Relaxed structures: amorphous W50Ca42B8

A learned potential made each cell by melting and quenching, and DFT then relaxed it at 0 K.

A cell of the glass, with its volume free (8 B, 42 Ca and 50 W atoms), relaxed in r2SCAN:
100
Lattice="13.7745 0 0 0 13.7745 0 0 0 13.7745" pbc="T T T"
Ca 5.096 0.5 0.259
W 4.207 3.91 0.984
Ca 13.472 6.057 1.037
Ca 6.452 10.5 1.141
Ca 12.488 2.257 1.459
Ca 1.173 13.515 1.692
Ca 0.539 9.555 2.005
Ca 8.911 2.621 2.147
Ca 6.843 6.143 2.074
Ca 9.89 9.532 2.146
W 2.01 4.231 2.241
W 5.923 2.929 2.375
W 3.297 1.929 2.552
Ca 3.714 7.711 2.751
Ca 11.45 12.943 2.814
B 1.201 2.226 3.106
Ca 10.666 5.238 3.315
Ca 3.886 12.333 3.508
W 4.26 4.677 3.662
Ca 7.51 13.73 3.712
W 13.669 3.97 3.8
W 1.349 6.124 3.967
W 13.394 1.373 4.398
W 10.744 1.829 4.393
W 4.879 1.934 4.531
W 7.043 3.993 4.507
B 8.581 2.204 4.821
Ca 6.267 9.603 4.807
W 2.116 0.775 4.904
B 12.646 5.659 4.856
Ca 12.475 8.353 4.896
W 2.206 3.358 5.045
Ca 8.676 7.068 5.247
W 5.62 6.234 5.267
Ca 0.145 11.77 5.294
Ca 9.927 11.405 5.632
W 12.032 3.549 5.881
W 3.126 6.028 5.919
W 9.343 3.903 6.024
Ca 2.201 8.928 6.184
B 0.3 0.263 6.272
W 0.526 5.454 6.302
W 11.816 0.429 6.365
W 6.812 2.102 6.388
W 4.708 3.962 6.42
W 9.072 0.851 6.531
W 11.465 6.109 6.692
Ca 5.783 12.915 6.758
W 3.738 1.557 6.922
W 0.524 2.396 6.98
W 7.092 4.848 7.217
W 1.999 13.407 7.534
W 10.349 8.418 7.631
W 12.097 10.301 7.733
B 10.815 4.227 7.766
B 11.431 12.455 7.799
W 2.402 3.946 7.966
Ca 6.935 8.024 8.008
W 13.182 7.796 8.122
W 11.726 2.239 8.287
W 8.836 2.809 8.311
W 9.283 5.815 8.251
W 13.074 4.683 8.408
W 1.682 6.699 8.418
W 13.329 13.762 8.503
W 5.537 2.754 8.594
Ca 8.834 11.216 8.649
W 10.194 0.235 8.815
W 2.316 1.619 9.098
Ca 4.553 5.816 9.144
Ca 0.881 10.763 9.183
Ca 4.011 9.436 9.604
W 7.303 4.321 9.782
B 13.736 6.346 9.812
W 11.538 6.743 9.8
W 9.294 8.313 9.949
W 11.733 12.05 9.938
W 0.061 2.733 10.003
W 10.644 3.935 10.04
Ca 4.391 13.239 10.021
W 11.563 9.457 10.071
W 1.482 4.831 10.316
Ca 7.74 1.06 10.592
B 9.94 12.998 10.729
W 9.128 5.884 10.84
Ca 4.113 3.037 11.279
W 12.776 4.907 11.291
Ca 1.061 13.572 11.349
Ca 0.453 8.161 11.489
Ca 11.596 1.195 11.565
Ca 8.832 10.795 11.893
Ca 6.713 7.573 12.003
Ca 10.744 7.794 12.817
Ca 6.913 3.884 12.968
Ca 3.167 6.307 13.027
Ca 12.327 11.332 12.983
Ca 1.289 3.115 13.106
Ca 10.384 4.303 13.228
Ca 3.106 10.639 13.203
Ca 9.075 13.598 13.743

A cell of the glass, with its volume free (8 B, 42 Ca and 50 W atoms), relaxed in r2SCAN:
100
Lattice="13.84 0 0 0 13.84 0 0 0 13.84" pbc="T T T"
W 3.484 0.857 0.05
B 2.05 8.904 0.201
W 8.615 11.458 0.297
W 1.38 10.867 0.769
Ca 4.694 3.723 1.149
Ca 1.005 3.506 1.32
Ca 8.349 3.086 1.388
Ca 9.066 8.797 1.646
W 5.959 10.128 1.612
Ca 12.187 10.576 1.618
W 5.893 0.656 1.748
W 3.488 12.495 1.717
Ca 0.632 13.778 1.668
Ca 10.369 13.813 1.879
Ca 5.775 7.013 1.972
Ca 11.35 5.841 2.056
W 3.294 9.224 2.057
B 5.57 12.282 2.085
Ca 0.686 7.639 2.305
W 7.589 11.931 2.641
W 3.492 1.217 2.724
W 1.766 10.977 3.312
B 5.02 8.805 3.616
W 4.566 11.043 3.82
Ca 3.03 5.356 3.911
W 7.137 9.428 3.981
W 5.525 13.563 4.07
W 8.014 0.166 4.194
Ca 5.938 2.911 4.335
Ca 8.146 6.15 4.409
W 2.953 8.54 4.494
W 2.824 13.278 4.472
Ca 11.122 3.074 4.633
Ca 10.091 10.822 4.642
Ca 13.575 12.715 5.214
Ca 1.377 2.095 5.348
W 5.291 6.931 5.269
Ca 13.659 9.181 5.284
W 7.344 11.671 5.494
W 2.453 10.791 5.785
W 5.2 9.428 5.891
Ca 0.428 5.913 6.235
W 4.916 12.185 6.344
W 4.282 0.989 6.403
Ca 10.658 7.241 6.426
W 8.03 9.074 6.401
Ca 10.115 0.111 6.48
W 6.812 0.523 6.513
W 3.334 7.497 6.742
W 2.481 13.208 7.234
Ca 7.778 3.554 7.312
Ca 4.127 4.359 7.319
W 6.553 7.275 7.458
B 6.89 12.423 7.694
B 1.416 11.461 7.863
W 8.898 11.536 7.925
W 6.285 10.266 8.087
W 3.572 10.652 8.116
Ca 11.741 10.345 8.358
Ca 13.595 13.506 8.721
Ca 0.996 9.088 8.781
W 8.882 9.161 8.778
W 7.869 0.263 8.862
Ca 10.964 2.682 8.882
Ca 0.711 3.297 8.865
W 4.597 8.294 8.88
W 5.068 12.996 8.891
W 3.095 1.124 9.003
W 5.609 1.714 9.013
Ca 8.977 6.209 9.538
Ca 12.342 6.621 9.576
Ca 2.247 6.497 10.127
B 3.24 9.665 10.061
W 7.448 11.439 10.082
W 2.433 11.91 10.097
Ca 5.683 5.385 10.285
W 6.899 8.746 10.404
W 4.813 11.178 10.976
B 5.601 2.046 11.096
W 6.688 13.815 11.179
W 4.028 0.227 11.331
Ca 8.139 2.818 11.326
W 4.546 8.454 11.444
Ca 9.939 13.354 11.352
Ca 3.329 3.249 11.636
Ca 0.874 0.93 11.829
Ca 9.862 9.526 11.781
W 2.188 9.659 11.982
Ca 13.381 11.438 12.032
B 7.551 12.085 12.273
Ca 11.951 3.902 12.447
W 6.834 10.006 12.841
W 2.623 12.279 12.838
Ca 7.607 6.735 12.895
Ca 13.48 7.831 12.894
W 5.82 1.666 13.168
W 5.503 12.471 13.526
Ca 3.066 6.648 13.572
W 4.105 10.023 13.577
W 7.784 0.002 13.747

A cell of the glass, with its volume free (8 B, 42 Ca and 50 W atoms), relaxed in r2SCAN:
100
Lattice="13.8329 0 0 0 13.8329 0 0 0 13.8329" pbc="T T T"
Ca 8.107 9.552 0.065
Ca 3.312 13.597 0.087
Ca 0.778 2.592 0.156
Ca 12.634 5.73 0.343
B 4.425 6.709 0.721
Ca 1.774 7.907 0.766
W 3.009 4.883 0.936
Ca 7.782 2.687 1.434
W 4.339 2.791 1.431
Ca 8.98 6.276 1.699
Ca 12.244 9.416 1.728
Ca 13.009 13.387 1.703
W 5.861 5.324 1.987
W 5.773 7.958 2.163
Ca 9.471 12.838 2.28
Ca 11.348 2.898 2.673
Ca 5.628 11.339 2.731
W 3.502 6.553 2.858
Ca 0.865 4.758 3.295
Ca 1.732 10.992 3.373
Ca 2.273 1.386 3.566
Ca 5.649 1.074 3.651
W 4.2 4.052 3.658
Ca 8.802 9.091 3.74
W 1.271 7.828 3.956
W 3.994 8.714 4.016
B 6.213 9.163 4.236
Ca 11.886 6.814 4.338
W 6.047 6.913 4.581
Ca 8.022 4.374 4.74
Ca 11.825 11.274 5.132
B 3.937 2.544 5.499
Ca 9.939 1.002 5.56
W 3.478 6.386 5.563
W 4.878 10.465 5.618
Ca 7.672 12.028 5.601
W 13.759 8.873 5.763
Ca 13.79 0.416 5.911
W 2.136 3.893 6.012
W 5.146 4.346 6.02
W 2.336 9.216 6.076
W 0.901 6.427 6.179
W 7.039 8.893 6.296
W 4.443 12.797 6.269
W 2.075 11.898 6.41
Ca 12.463 3.818 6.573
W 2.996 0.992 6.699
Ca 6.272 1.45 6.819
Ca 9.3 6.809 7.235
B 3.973 2.952 7.255
W 6.271 6.344 7.253
W 4.617 8.334 7.306
W 3.195 5.124 8.016
W 5.992 10.891 8.032
W 1.4 2.483 8.089
W 2.029 7.848 8.227
Ca 9.677 10.354 8.169
Ca 12.561 7.517 8.292
W 3.387 10.715 8.333
W 0.697 5.102 8.461
W 2.188 13.319 8.632
W 5.682 3.815 8.651
Ca 0.202 10.772 8.721
Ca 11.79 0.452 8.848
W 4.802 13.3 8.812
W 7.071 8.538 8.919
Ca 8.861 3.311 8.952
W 3.703 2.017 9.361
B 5.015 9.318 9.396
B 5.902 1.359 9.459
W 4.656 7.001 9.624
Ca 7.926 13.37 9.646
W 6.96 5.867 9.718
W 1.592 3.552 10.45
W 1.952 6.435 10.353
W 3.163 9.129 10.592
W 5.441 11.187 10.638
B 3.156 0.27 10.702
Ca 12.366 4.366 10.694
W 4.153 4.627 10.742
W 3.004 11.887 10.773
W 6.12 2.816 11.034
Ca 0.564 0.596 11.146
Ca 9.481 7.737 11.053
W 5.209 0.126 11.282
W 6.043 8.425 11.344
B 5.745 6.137 11.588
Ca 13.654 8.181 11.571
Ca 11.096 11.565 12.029
W 3.466 2.436 12.092
W 3.777 7.002 12.34
Ca 8.334 4.671 12.403
W 1.929 5.028 12.436
Ca 10.525 1.453 12.718
Ca 0.866 11.179 13.002
W 5.602 1.789 13.318
W 5.096 4.638 13.267
Ca 7.286 12.935 13.254
Ca 4.441 9.983 13.492
W 6.444 6.962 13.593

A cell of the glass, with its volume free (8 B, 42 Ca and 50 W atoms), relaxed in r2SCAN:
100
Lattice="13.8257 0 0 0 13.8257 0 0 0 13.8257" pbc="T T T"
Ca 2.64 6.519 0.347
W 11.604 10.378 0.534
Ca 3.545 2.539 0.629
Ca 12.48 6.634 0.74
W 7.477 8.598 0.743
Ca 13.743 3.029 1.425
Ca 8.804 5.97 1.41
Ca 11.848 13.21 1.509
W 9.228 10.771 1.594
Ca 0.852 9.594 1.921
B 7.033 10.545 2.035
Ca 5.917 13.319 2.05
Ca 10.124 2.773 2.349
Ca 4.515 9.942 2.318
W 10.096 8.583 2.421
Ca 5.358 6.448 2.708
Ca 1.964 0.164 3.223
W 7.594 8.724 3.373
Ca 9.208 13.337 3.528
Ca 6.27 2.735 3.79
B 9.331 10.373 3.809
Ca 12.021 10.533 3.782
Ca 2.449 3.984 4.219
W 7.272 11.17 4.157
Ca 12.057 6.353 4.334
Ca 8.41 5.798 4.689
W 9.745 8.578 5.128
W 5.841 9.253 5.215
Ca 1.798 11.175 5.647
Ca 4.889 12.759 5.649
Ca 2.702 7.776 5.77
W 9.751 11.356 5.822
Ca 12.235 13.326 5.925
Ca 7.873 0.459 6.406
Ca 10.391 3.361 6.374
Ca 5.413 5.408 6.652
W 7.37 10.958 6.725
W 7.405 7.921 6.816
Ca 12.846 8.972 6.806
Ca 1.857 0.826 7.049
W 10.193 6.878 7.071
W 4.667 10.171 7.383
W 9.499 9.494 7.549
W 8.267 5.355 7.817
Ca 2.299 4.58 8.105
W 9.412 12.521 8.143
Ca 5.221 1.79 8.285
Ca 12.678 5.456 8.263
W 2.25 10.013 8.459
W 4.381 7.911 8.571
W 0.44 12.055 8.562
B 6.581 6.844 8.687
W 11.592 11.281 8.76
W 6.236 12.151 8.758
Ca 12.211 0.908 8.922
W 6.685 9.266 9.044
W 3.634 12.261 9.111
W 1.654 7.509 9.172
W 11.172 8.36 9.335
W 8.611 7.58 9.537
Ca 8.818 2.247 9.726
W 9.858 5.312 9.685
W 13.695 9.778 9.807
B 13.27 7.459 9.888
W 8.995 10.504 9.913
W 8.196 13.127 10.273
W 7.429 5.114 10.39
W 4.343 10.025 10.437
Ca 1.857 0.948 10.633
B 2.033 9.241 10.563
W 5.769 7.216 10.819
W 10.703 12.654 10.817
W 1.92 11.469 10.908
W 13.283 12.365 10.944
Ca 4.276 4.463 11.15
W 6.497 11.389 11.233
W 3.126 7.445 11.262
B 9.683 8.715 11.255
Ca 0.404 5.05 11.366
W 11.525 10.067 11.405
Ca 5.573 0.627 11.453
W 11.423 7.133 11.517
W 7.453 9.026 11.81
W 0.305 8.053 11.879
W 8.514 6.666 12.152
Ca 12.149 1.256 12.335
Ca 10.476 4.245 12.51
W 9.273 10.882 12.646
W 2.464 9.596 12.783
W 13.819 10.398 12.832
B 11.701 11.934 12.751
W 4.963 9.074 12.949
B 12.278 8.639 12.995
Ca 3.968 12.171 13.225
W 6.048 6.736 13.299
Ca 8.701 0.057 13.364
Ca 6.998 3.625 13.39
W 10.043 8.455 13.544
Ca 0.921 13.125 13.736
W 6.816 11.076 13.808

A cell of the glass, with its volume free (8 B, 42 Ca and 50 W atoms), relaxed in r2SCAN:
100
Lattice="13.8506 0 0 0 13.8506 0 0 0 13.8506" pbc="T T T"
W 4.999 12.727 0.113
B 2.027 6.441 0.344
W 13.641 10.841 0.265
W 9.402 11.873 0.449
B 0.274 13.283 0.353
W 13.592 6.163 0.457
Ca 4.054 4.767 0.569
W 7.97 9.577 0.682
Ca 6.486 1.852 0.812
W 12.032 12.745 0.812
W 3.652 7.837 1.067
W 10.914 7.009 1.215
B 7.384 7.458 1.18
B 3.392 11.751 1.306
W 10.941 9.921 1.402
W 5.078 10.243 1.613
Ca 11.422 3.938 1.664
W 2.023 10.086 1.749
W 6.943 12.134 1.781
Ca 3.322 0.807 1.883
W 13.205 8.705 2.024
Ca 9.458 0.603 2.109
Ca 7.788 5.138 2.162
W 1.201 12.528 2.175
W 1.46 7.199 2.4
W 5.898 7.962 2.609
B 10.912 12.015 2.601
W 8.823 8.35 2.737
B 7.054 9.953 2.721
Ca 1.249 4.057 2.836
Ca 12.919 0.651 3.128
W 8.87 11.129 3.083
W 13.146 11.17 3.082
B 11.163 8.094 3.152
W 12.845 6.401 3.299
W 3.627 8.666 3.656
W 3.45 6.227 3.895
W 10.978 10.08 4.066
Ca 4.996 3.314 4.197
W 1.179 9.456 4.232
Ca 3.645 11.701 4.175
Ca 6.622 13.757 4.805
W 12.781 8.359 4.943
Ca 10.207 6.47 5.01
W 1.151 6.902 5.002
Ca 8.862 2.956 5.053
Ca 2.024 0.888 5.241
Ca 6.425 6.42 5.27
Ca 6.955 10.006 5.305
Ca 10.312 12.946 5.451
Ca 12.667 3.289 5.729
Ca 13.752 11.884 5.995
Ca 3.517 8.193 6.545
Ca 2.52 4.421 6.58
Ca 10.452 9.359 7.206
Ca 12.98 6.348 7.741
Ca 6.354 3.931 8.042
Ca 4.283 0.723 8.189
Ca 0.314 9.368 8.329
Ca 3.542 11.159 8.314
Ca 10.095 2.286 8.609
Ca 6.773 8.055 8.593
Ca 7.111 11.573 9.128
Ca 0.423 0.844 9.232
Ca 2.729 6.789 9.422
Ca 11.465 12.15 9.5
Ca 9.597 6.468 10.102
W 9.546 9.734 10.242
Ca 3.019 3.759 10.439
W 11.806 8.649 10.57
Ca 6.999 1.126 10.695
Ca 12.848 4.215 10.657
W 2.302 9.423 10.91
W 1.833 12.092 10.87
W 4.916 9.228 10.99
W 0.149 7.371 11.207
W 4.486 11.847 11.311
W 13.642 10.299 11.381
Ca 6.129 5.741 11.453
W 7.497 8.845 11.592
W 8.704 11.57 11.776
Ca 3.638 0.919 11.968
W 13.537 12.931 12.114
Ca 10.567 0.491 12.299
W 1.304 5.41 12.396
W 3.29 7.185 12.389
W 11.359 11.137 12.485
Ca 9.163 3.754 12.597
W 11.427 6.216 12.724
B 1.573 10.607 12.708
W 9.895 8.866 12.75
W 6.363 10.85 12.868
W 12.419 8.52 13.204
W 3.655 10.066 13.214
W 7.517 13.353 13.198
Ca 0.264 2.062 13.381
W 2.172 12.525 13.416
W 5.824 8.059 13.53
W 1.204 8.486 13.468
W 8.727 6.805 13.553

A cell of the glass, with its volume free (8 B, 42 Ca and 50 W atoms), relaxed in r2SCAN:
100
Lattice="13.7561 0 0 0 13.7561 0 0 0 13.7561" pbc="T T T"
Ca 8.445 4.463 0.133
W 2.015 6.42 0.264
B 4.278 5.758 0.361
W 2.717 2.491 0.479
Ca 12.547 6.848 0.516
Ca 6.862 8.519 0.527
W 5.155 3.621 0.736
Ca 1.82 9.924 1.107
W 0.935 1.047 1.273
Ca 12.529 12.806 1.438
W 3.948 7.59 1.586
W 4.35 1.09 1.758
Ca 7.458 1.234 1.899
Ca 11.211 3.301 1.935
B 0.86 5.512 1.972
W 5.965 5.755 1.965
W 3.098 4.723 2.122
Ca 5.177 11.512 2.103
Ca 9.277 11.589 2.548
W 0.546 3.274 2.567
Ca 9.469 7.174 2.664
W 2.599 13.231 2.792
Ca 12.551 9.451 2.913
B 5.621 7.706 3.008
W 1.693 7.355 3.086
B 2.709 10.993 3.311
W 5.29 3.211 3.368
W 7.596 4.368 3.392
W 12.867 5.678 3.522
W 2.701 2.259 3.556
W 0.192 0.809 3.713
W 3.862 9.016 3.842
W 4.989 0.424 4.211
W 4.139 6.25 4.176
Ca 10.415 1.131 4.318
W 1.504 5.066 4.345
W 6.938 6.494 4.449
W 0.849 12.041 4.355
B 3.574 4.133 4.641
Ca 6.795 9.485 4.714
W 12.745 3.308 4.754
W 12.138 12.339 4.828
W 1.583 9.676 4.877
W 3.891 11.83 4.967
W 13.383 7.549 5.234
Ca 10.16 5.152 5.275
B 13.156 10.26 5.293
W 2.411 0.263 5.585
Ca 7.439 12.723 5.606
W 4.236 2.357 5.848
W 5.628 4.713 5.764
Ca 10.625 9.728 5.915
Ca 7.522 2.418 6.039
W 2.208 7.364 6.003
B 3.646 9.468 6.036
W 13.164 0.706 6.07
W 1.142 2.737 6.122
W 13.601 5.232 6.369
W 4.699 7.428 6.593
W 2.997 4.896 6.882
W 2.26 11.499 6.916
W 13.428 11.716 7.011
Ca 8.005 7.35 7.293
W 0.094 9.159 7.296
Ca 10.546 13.181 7.401
Ca 11.696 2.972 7.706
Ca 5.321 10.517 7.709
W 1.259 0.08 7.924
Ca 4.716 13.65 7.919
W 2.562 9.109 7.985
W 2.86 2.21 8.079
W 5.628 5.601 8.212
Ca 11.483 7.09 8.16
B 0.487 2.124 8.278
W 5.301 3.133 8.37
W 0.749 6.782 8.352
W 1.104 4.247 8.715
W 3.173 6.808 8.963
Ca 8.372 4.295 9.414
Ca 8.666 10.724 9.361
Ca 7.932 0.727 9.462
Ca 12.177 10.511 9.643
W 3.629 4.38 9.843
Ca 6 8.248 9.854
Ca 2.117 11.551 10.028
Ca 12.711 0.38 10.052
Ca 12.216 4.749 10.646
Ca 1.755 2.032 10.947
W 1.683 5.616 11.023
Ca 0.193 8.184 11.23
Ca 9.449 7.395 11.371
Ca 5.278 2.012 11.715
Ca 5.907 5.561 11.886
Ca 3.518 8.301 12.081
Ca 6.544 11.892 12.243
Ca 9.941 0.732 12.691
W 3.218 4.424 12.665
Ca 10.538 10.403 13.065
Ca 2.854 13.076 13.267
Ca 0.119 3.817 13.355
